Relaxed structures: C2/c SrSiO3(11-1) on I4/mmm Ba2HfS4(001)

2 cells of SrSiO3(11-1) on 6 of Ba2HfS4(001), with [1-10] along [1-10]; the film is strained by −1.9% and −4.6% in the plane and +2.9% along its normal. The learned potential PET-MAD placed the film on the substrate, for up to three pairs of terminations. DFT then relaxed up to 6 Å on each side of the interface, with the rest of the substrate held and the rest of the film rigid, and the same atoms of each slab alone.

The interface (36 Ba, 18 Hf, 144 O, 72 S, 48 Si and 48 Sr atoms), relaxed in r2SCAN+rVV10:
366
Lattice="4.9221 4.9221 0 -14.7663 14.7663 0 0 0 60.48" pbc="T T F"
S -0.003 4.919 6.849
S 4.919 4.919 6.849
S -4.925 9.841 6.849
S -0.003 9.841 6.849
S -9.847 14.763 6.849
S -4.925 14.763 6.849
Ba -2.458 2.459 7.267
Ba -7.38 7.381 7.267
Ba -2.458 7.381 7.267
Ba -12.302 12.303 7.267
Ba -7.38 12.303 7.267
Ba -12.302 17.225 7.267
S 0.004 2.459 9.408
Hf -4.921 4.92 9.367
S -2.46 4.919 9.408
Hf 0.001 4.92 9.367
S 2.462 4.919 9.408
Hf 4.923 4.92 9.367
S -4.918 7.381 9.408
S 0.004 7.381 9.408
Hf -9.843 9.842 9.367
S -7.382 9.841 9.408
Hf -4.921 9.842 9.367
S -2.46 9.841 9.408
S -9.84 12.303 9.408
S -4.918 12.303 9.408
S -12.304 14.763 9.408
Hf -9.843 14.764 9.367
S -7.382 14.764 9.408
S -9.84 17.225 9.408
Ba -2.461 2.461 11.642
Ba 2.461 2.461 11.642
Ba -7.383 7.383 11.642
Ba -2.461 7.383 11.642
Ba -12.305 12.305 11.642
Ba -7.383 12.305 11.642
S 0 0 11.961
S -4.922 4.922 11.961
S 0 4.922 11.961
S -9.844 9.844 11.961
S -4.922 9.844 11.961
S -9.844 14.766 11.961
S -2.461 2.461 14.716
S 2.461 2.461 14.716
S -7.383 7.383 14.716
S -2.461 7.383 14.716
S -12.305 12.305 14.716
S -7.383 12.305 14.716
Ba 0 0 15.035
Ba -4.922 4.922 15.035
Ba 0 4.922 15.035
Ba -9.844 9.844 15.035
Ba -4.922 9.844 15.035
Ba -9.844 14.766 15.035
Hf -2.461 2.461 17.273
S 0 2.461 17.273
Hf 2.461 2.461 17.273
S -2.461 4.922 17.273
S 2.461 4.922 17.273
Hf -7.383 7.383 17.273
S -4.922 7.383 17.273
Hf -2.461 7.383 17.273
S 0 7.383 17.273
S -7.383 9.844 17.273
S -2.461 9.844 17.273
Hf -12.305 12.305 17.273
S -9.844 12.305 17.273
Hf -7.383 12.305 17.273
S -4.922 12.305 17.273
S -12.305 14.766 17.273
S -7.383 14.766 17.273
S -9.844 17.227 17.273
Ba 0 0 19.511
Ba -4.922 4.922 19.511
Ba 0 4.922 19.511
Ba -9.844 9.844 19.511
Ba -4.922 9.844 19.511
Ba -9.844 14.766 19.511
S -2.461 2.461 19.829
S 2.461 2.461 19.829
S -7.383 7.383 19.829
S -2.461 7.383 19.829
S -12.305 12.305 19.829
S -7.383 12.305 19.829
S 0 0 22.585
S -4.922 4.922 22.585
S 0 4.922 22.585
S -9.844 9.844 22.585
S -4.922 9.844 22.585
S -9.844 14.766 22.585
Ba -2.461 2.461 22.903
Ba 2.461 2.461 22.903
Ba -7.383 7.383 22.903
Ba -2.461 7.383 22.903
Ba -12.305 12.305 22.903
Ba -7.383 12.305 22.903
S 2.489 4.965 25.048
S 0.067 7.434 25.03
S -2.428 9.773 25.015
S -9.841 17.204 24.959
Hf -4.926 4.938 25.141
S -7.457 14.655 25.093
S -12.327 14.813 25.07
Hf -9.888 14.771 25.125
S 0.012 2.505 25.197
S -2.428 5.005 25.171
Hf 0.052 4.997 25.153
S -4.978 7.383 25.165
Hf -4.91 9.85 25.238
S -9.958 12.293 25.196
S -4.818 12.303 25.203
Hf -4.98 14.736 25.19
Hf -9.837 19.678 25.162
S -7.404 9.981 25.481
Ba -7.601 17.207 27.131
Ba -2.297 2.621 27.236
Ba 2.391 2.648 27.261
Ba -2.249 7.336 27.335
Ba -2.419 12.164 27.334
S -9.837 19.31 27.593
S 0.252 5.318 27.688
S -4.354 9.702 27.702
S -5.499 14.804 27.73
S 0.045 9.707 27.814
S -10.102 14.893 27.786
Ba -8.101 12.321 27.863
O -6.961 8.993 29.13
O 0.7 2.124 29.155
O -1.696 3.29 29.912
Si -0.571 2.173 30.099
O -8.67 10.986 30.131
O 3.449 5.704 30.227
Si -7.978 9.553 30.189
Sr 0.965 7.284 30.397
Sr -4.886 8.817 30.479
O -4.214 13.334 30.469
Sr -6.152 14.86 30.622
Sr -12.293 15.947 30.604
O -1.367 6.477 30.883
O -8.459 13.815 30.942
O 3.171 3.288 31.26
O -4.189 10.828 31.337
Si 2.85 4.827 31.476
O 0.129 2.304 31.628
O -7.101 9.634 31.625
Si -4.551 12.312 31.709
O 1.397 5.362 31.875
O -3.097 8.302 32.047
O -10.423 15.547 32.011
Si -1.776 7.438 32.062
Si -9.047 14.763 32.052
O -0.506 8.525 32.24
Sr -0.834 4.46 32.337
O -5.954 12.823 32.254
O -7.882 15.967 32.267
Sr -8.086 11.799 32.527
Sr -2.076 10.538 32.697
Sr -9.538 17.875 32.671
O 3.818 5.228 32.807
O -13.281 15.216 32.842
O -2.935 3.446 32.947
O -3.472 12.667 32.932
Si 0.172 1.364 32.979
O -5.823 7.844 32.959
Si -7.101 8.781 33.037
O -10.314 10.916 32.958
O -1.806 6.601 33.512
Si 0.571 8.823 33.486
O -9.131 13.969 33.526
Si -6.813 16.256 33.523
O -4.732 5.329 34.053
O -12.141 12.749 34.093
O -7.472 9.766 34.218
O -0.146 2.243 34.252
Sr -3.999 7.547 34.496
Sr -11.399 14.947 34.46
Sr 2.298 6.324 34.565
Sr -5.08 13.725 34.605
O 0.174 7.79 34.733
O -7.19 15.202 34.751
O -0.126 5.23 34.949
O -2.849 9.934 34.862
O -10.244 17.308 34.854
Si -0.951 6.579 34.952
O -7.469 12.647 35.033
Si -8.309 13.979 34.977
O 2.699 4.4 35.93
O -4.685 11.783 35.93
Si -3.851 10.449 35.978
Si -11.234 17.832 35.978
O -1.91 7.062 36.134
O -9.293 14.445 36.134
O -4.981 9.247 36.198
O -12.364 16.631 36.198
Sr 0.302 3.352 36.386
Sr -7.081 10.735 36.386
Sr -0.811 9.491 36.462
Sr -8.194 16.874 36.462
O -2.11 2.382 36.791
O -9.493 9.765 36.791
O -4.998 6.798 36.902
O -12.382 14.181 36.902
O -3.027 10.498 37.429
O -10.41 17.881 37.429
Si -5.374 8.225 37.453
Si -12.757 15.608 37.453
O -3.891 4.189 37.927
O -11.274 11.572 37.927
O 0.593 1.273 38.009
Si -2.557 3.355 37.956
O -6.79 8.657 38.009
Si -9.94 10.738 37.956
O -1.315 4.446 38.148
O -8.698 11.829 38.148
Sr 3.341 5.281 38.415
Sr -2.811 6.511 38.414
Sr -4.042 12.664 38.415
Sr -10.194 13.894 38.414
O -4.308 8.574 38.682
O -11.691 15.957 38.682
O 1.167 4.364 38.825
O -6.216 11.747 38.825
O -1.734 8.833 38.901
Si -3.068 9.667 38.875
O -9.117 16.216 38.901
Si -10.451 17.05 38.875
Si -0.25 4.795 39.378
O 2.323 7.446 39.402
Si -7.633 12.178 39.378
O -5.06 14.829 39.402
O -0.623 6.224 39.927
O -8.007 13.607 39.927
O -3.515 10.636 40.042
O -10.898 18.019 40.042
Sr 1.456 2.289 40.444
Sr 0.107 8.454 40.37
Sr -5.927 9.672 40.444
Sr -7.276 15.837 40.37
O -0.645 3.775 40.634
O -8.028 11.158 40.634
O -3.716 5.954 40.696
O -11.099 13.337 40.696
O -0.939 1.238 40.897
Si -1.774 2.571 40.852
O -8.322 8.621 40.897
Si -9.157 9.954 40.852
Si -4.707 6.432 41.841
O -5.54 7.766 41.793
Si -12.09 13.815 41.841
O -12.924 15.149 41.793
O -2.766 3.045 41.997
O -10.149 10.428 41.997
O -0.915 10.152 42.061
O -8.298 17.535 42.061
Sr -3.015 11.64 42.25
Sr -10.398 19.023 42.25
Sr -1.667 5.473 42.325
Sr -9.05 12.857 42.325
O 1.956 3.287 42.654
O -5.427 10.67 42.654
O -0.932 7.703 42.765
O -8.315 15.086 42.765
O -3.882 6.481 43.292
Si -1.308 9.13 43.317
O -11.266 13.864 43.292
Si -8.691 16.513 43.317
Si 1.509 4.26 43.819
O 0.175 5.094 43.79
Si -5.874 11.643 43.819
O -7.208 12.477 43.79
O -2.724 9.561 43.872
O -10.107 16.945 43.872
O 2.751 5.35 44.011
O -4.632 12.733 44.011
Sr 1.256 7.416 44.278
Sr -4.898 8.647 44.279
Sr -6.127 14.799 44.278
Sr -12.281 16.03 44.279
O -0.242 9.479 44.546
O -7.625 16.862 44.546
O 0.311 0.346 44.688
Si -3.924 5.649 44.738
O -7.072 7.729 44.688
Si -11.307 13.033 44.738
O -2.59 4.815 44.765
O -9.973 12.198 44.765
Si 3.816 5.7 45.241
Si -3.567 13.083 45.241
O 1.467 3.428 45.265
O -5.916 10.812 45.265
O -1.479 2.206 45.791
O -8.863 9.59 45.791
O -4.371 6.619 45.906
O -11.754 14.002 45.906
Sr -0.749 4.437 46.234
Sr -8.132 11.82 46.234
Sr -1.861 10.577 46.307
Sr -9.244 17.96 46.307
O 3.421 4.679 46.498
O -3.962 12.063 46.498
O 0.35 6.859 46.559
O -7.033 14.242 46.559
Si 2.293 3.476 46.715
Si -5.09 10.859 46.715
O -4.256 9.526 46.76
O -11.639 16.909 46.76
Si -0.619 7.337 47.729
O -1.452 8.673 47.7
Si -8.002 14.721 47.729
O -8.835 16.056 47.7
O 1.3 3.997 47.832
O -6.084 11.38 47.832
O -1.747 6.121 47.943
O -9.13 13.504 47.943
Sr -3.869 7.606 48.125
Sr -11.252 14.989 48.125
Sr 2.446 6.356 48.228
Sr -4.937 13.739 48.228
O -6.36 6.663 48.502
O -13.743 14.046 48.502
O -1.758 3.648 48.578
O -9.141 11.031 48.578
Si -2.131 5.064 49.164
O 0.219 7.311 49.176
Si -9.514 12.448 49.164
O -7.165 14.694 49.176
O -3.533 5.518 49.746
Si -6.716 7.59 49.732
O -10.916 12.901 49.746
Si -14.099 14.973 49.732
O -0.634 1.134 49.816
O -8.017 8.517 49.816
O -5.444 8.652 49.866
O -12.827 16.035 49.866
Sr 0.552 3.391 49.984
Sr -6.831 10.774 49.984
Sr -0.781 9.49 50.347
Sr -8.164 16.873 50.347
O -1.053 5.317 50.416
O -8.436 12.7 50.416
Si 0.142 6.49 50.635
O -3.001 8.572 50.619
Si -7.241 13.873 50.635
O -10.384 15.956 50.619
O 1.502 5.689 50.714
O -5.882 13.072 50.714
O -6.694 6.729 51.134
Si -4.43 9.049 51.143
O -14.077 14.113 51.134
Si -11.814 16.432 51.143
O 2.565 3.164 51.435
O -4.818 10.547 51.435
O -0.417 7.421 51.767
O -7.8 14.804 51.767
Sr -2.775 6.556 52.041
Sr -10.159 13.939 52.041
Sr 3.409 5.165 52.145
Sr -3.974 12.549 52.145
O -4.795 8.092 52.423
O -12.179 15.475 52.423
O -4.945 5.555 52.65
O -12.328 12.938 52.65
Si -5.891 6.835 52.664
Si -13.274 14.218 52.664
O -7.066 7.223 53.624
O -14.449 14.606 53.624

The strained slab of C2/c SrSiO3(11-1) alone (144 O, 48 Si and 48 Sr atoms), relaxed in r2SCAN+rVV10:
240
Lattice="4.9221 4.9221 0 -14.7663 14.7663 0 0 0 38.4" pbc="T T F"
O 0.596 1.779 6.933
O -6.787 9.162 6.933
Si -0.575 2.164 7.902
O -1.526 3.441 7.922
Si -7.959 9.547 7.902
O -8.91 10.824 7.922
O 3.26 5.826 8.148
O -4.124 13.209 8.147
Sr -4.959 8.743 8.412
Sr -12.342 16.126 8.413
Sr 1.235 7.372 8.507
Sr -6.149 14.755 8.507
O -1.128 6.482 8.785
O -8.512 13.866 8.785
O 3.254 3.368 9.129
O -4.13 10.751 9.129
O 0.228 2.267 9.429
Si 2.879 4.873 9.422
O -7.155 9.65 9.429
Si -4.504 12.256 9.422
O -3.046 8.227 9.833
O -10.429 15.61 9.834
O 1.453 5.365 9.946
Si -1.687 7.423 9.911
O -5.931 12.749 9.946
Si -9.07 14.806 9.911
O -0.492 8.594 10.132
O -7.875 15.977 10.132
Sr -0.759 4.427 10.215
Sr -8.142 11.81 10.215
Sr -2.095 10.525 10.559
Sr -9.477 17.909 10.559
O 3.9 5.263 10.696
O -5.83 7.859 10.735
O -3.483 12.646 10.696
O -13.213 15.242 10.735
Si 0.25 1.402 10.827
O -2.931 3.477 10.802
Si -7.133 8.785 10.827
O -10.314 10.86 10.802
O -1.765 6.607 11.373
Si 0.586 8.853 11.383
O -9.148 13.99 11.373
Si -6.797 16.236 11.383
O -4.713 5.351 11.964
O -12.096 12.735 11.964
O -0.102 2.329 12.059
O -7.485 9.712 12.059
Sr -3.989 7.562 12.326
Sr -11.372 14.945 12.326
Sr 2.319 6.314 12.426
Sr -5.064 13.697 12.426
O 0.201 7.798 12.605
O -7.182 15.181 12.606
O -2.843 9.923 12.712
O -10.226 17.306 12.712
O -0.091 5.241 12.843
Si -0.926 6.579 12.819
O -7.474 12.624 12.843
Si -8.309 13.962 12.819
O 2.71 4.393 13.784
Si -3.84 10.442 13.832
O -4.673 11.776 13.784
Si -11.223 17.825 13.832
O -1.899 7.055 13.988
O -9.282 14.438 13.988
O -4.97 9.24 14.052
O -12.353 16.623 14.052
Sr 0.313 3.344 14.24
Sr -7.07 10.727 14.24
Sr -0.799 9.483 14.316
Sr -8.182 16.867 14.316
O -2.098 2.375 14.645
O -9.482 9.758 14.645
O -4.987 6.79 14.756
O -12.37 14.174 14.756
Si -5.363 8.218 15.307
O -3.015 10.491 15.283
Si -12.746 15.601 15.307
O -10.398 17.874 15.283
Si -2.546 3.347 15.81
O -3.88 4.182 15.781
Si -9.929 10.731 15.81
O -11.263 11.565 15.781
O 0.604 1.266 15.863
O -6.779 8.649 15.863
O -1.304 4.438 16.002
O -8.687 11.821 16.002
Sr 3.352 5.274 16.269
Sr -2.799 6.504 16.268
Sr -4.031 12.657 16.269
Sr -10.182 13.887 16.268
O -4.297 8.567 16.536
O -11.68 15.95 16.536
O 1.178 4.356 16.679
Si -3.057 9.659 16.729
O -6.205 11.739 16.679
Si -10.44 17.043 16.729
O -1.722 8.825 16.755
O -9.105 16.208 16.755
Si -0.239 4.787 17.232
Si -7.622 12.171 17.232
O 2.334 7.438 17.256
O -5.049 14.821 17.256
O -0.612 6.216 17.781
O -7.995 13.6 17.781
O -3.504 10.629 17.896
O -10.887 18.012 17.896
Sr 0.118 8.447 18.224
Sr -7.265 15.83 18.224
Sr 1.467 2.282 18.298
Sr -5.916 9.665 18.298
O -0.634 3.767 18.488
O -3.704 5.947 18.55
O -8.017 11.151 18.488
O -11.088 13.33 18.55
Si -1.762 2.563 18.706
Si -9.145 9.947 18.706
O -0.927 1.23 18.751
O -8.311 8.614 18.751
O -5.529 7.758 19.647
O -12.912 15.142 19.647
Si -4.696 6.424 19.695
Si -12.079 13.807 19.695
O -2.754 3.037 19.851
O -0.903 10.145 19.915
O -10.137 10.421 19.851
O -8.287 17.528 19.915
Sr -3.004 11.632 20.104
Sr -10.387 19.015 20.104
Sr -1.655 5.466 20.179
Sr -9.038 12.849 20.179
O 1.968 3.28 20.508
O -5.415 10.663 20.508
O -0.921 7.695 20.619
O -8.304 15.078 20.619
O -3.871 6.473 21.146
O -11.254 13.857 21.146
Si -1.296 9.123 21.171
Si -8.68 16.506 21.171
O 0.187 5.087 21.644
O -7.196 12.47 21.644
Si 1.521 4.252 21.673
O -2.713 9.554 21.726
Si -5.862 11.635 21.673
O -10.096 16.937 21.726
O 2.763 5.343 21.865
O -4.62 12.726 21.865
Sr 1.267 7.409 22.132
Sr -4.887 8.64 22.133
Sr -6.116 14.792 22.132
Sr -12.27 16.023 22.133
O -0.231 9.472 22.4
O -7.614 16.855 22.4
O 0.322 0.339 22.542
O -7.061 7.722 22.542
O -2.578 4.808 22.619
Si -3.913 5.642 22.592
O -9.961 12.191 22.619
Si -11.296 13.025 22.592
O 1.478 3.421 23.119
Si 3.828 5.692 23.095
O -5.905 10.804 23.119
Si -3.555 13.075 23.095
O -1.468 2.199 23.645
O -8.851 9.582 23.645
O -4.359 6.611 23.759
O -11.743 13.994 23.759
Sr -0.738 4.429 24.088
Sr -8.121 11.813 24.088
Sr -1.85 10.569 24.161
Sr -9.233 17.953 24.161
O 3.432 4.672 24.352
O 0.362 6.852 24.413
O -3.951 12.055 24.352
O -7.021 14.235 24.413
Si 2.304 3.468 24.569
O -4.244 9.518 24.614
Si -5.079 10.851 24.569
O -11.627 16.901 24.614
Si -0.607 7.33 25.583
O -1.44 8.666 25.554
Si -7.99 14.713 25.583
O -8.823 16.049 25.554
O 1.311 3.989 25.686
O -6.072 11.373 25.686
O -1.736 6.114 25.797
O -9.119 13.497 25.797
Sr -3.858 7.599 25.979
Sr -11.241 14.982 25.979
Sr 2.458 6.349 26.082
Sr -4.925 13.732 26.082
O -1.747 3.64 26.432
O -6.348 6.655 26.356
O -9.13 11.024 26.432
O -13.732 14.038 26.356
Si -2.119 5.057 27.018
O 0.23 7.304 27.03
Si -9.502 12.44 27.018
O -7.153 14.687 27.03
O -3.522 5.51 27.6
Si -6.704 7.582 27.586
O -10.905 12.893 27.6
Si -14.088 14.966 27.586
O -0.622 1.127 27.67
O -8.005 8.51 27.67
O -5.432 8.644 27.72
O -12.816 16.027 27.72
Sr 0.563 3.384 27.838
Sr -6.82 10.767 27.838
Sr -0.77 9.483 28.201
Sr -8.153 16.866 28.201
O -1.042 5.309 28.271
O -8.425 12.693 28.271
Si 0.153 6.483 28.489
O -2.99 8.565 28.473
Si -7.23 13.866 28.489
O -10.373 15.948 28.473
O 1.513 5.682 28.568
O -5.87 13.065 28.568
O -6.683 6.722 28.988
Si -4.419 9.042 28.997
O -14.066 14.105 28.988
Si -11.802 16.425 28.997
O 2.577 3.157 29.289
O -4.806 10.54 29.289
O -0.406 7.413 29.621
O -7.789 14.796 29.621
Sr -2.764 6.548 29.895
Sr -10.147 13.931 29.895
Sr 3.42 5.158 29.999
Sr -3.963 12.541 29.999
O -4.784 8.085 30.277
O -12.167 15.468 30.277
O -4.934 5.547 30.504
Si -5.88 6.828 30.518
O -12.317 12.93 30.504
Si -13.263 14.211 30.518
O -7.054 7.215 31.478
O -14.438 14.599 31.478
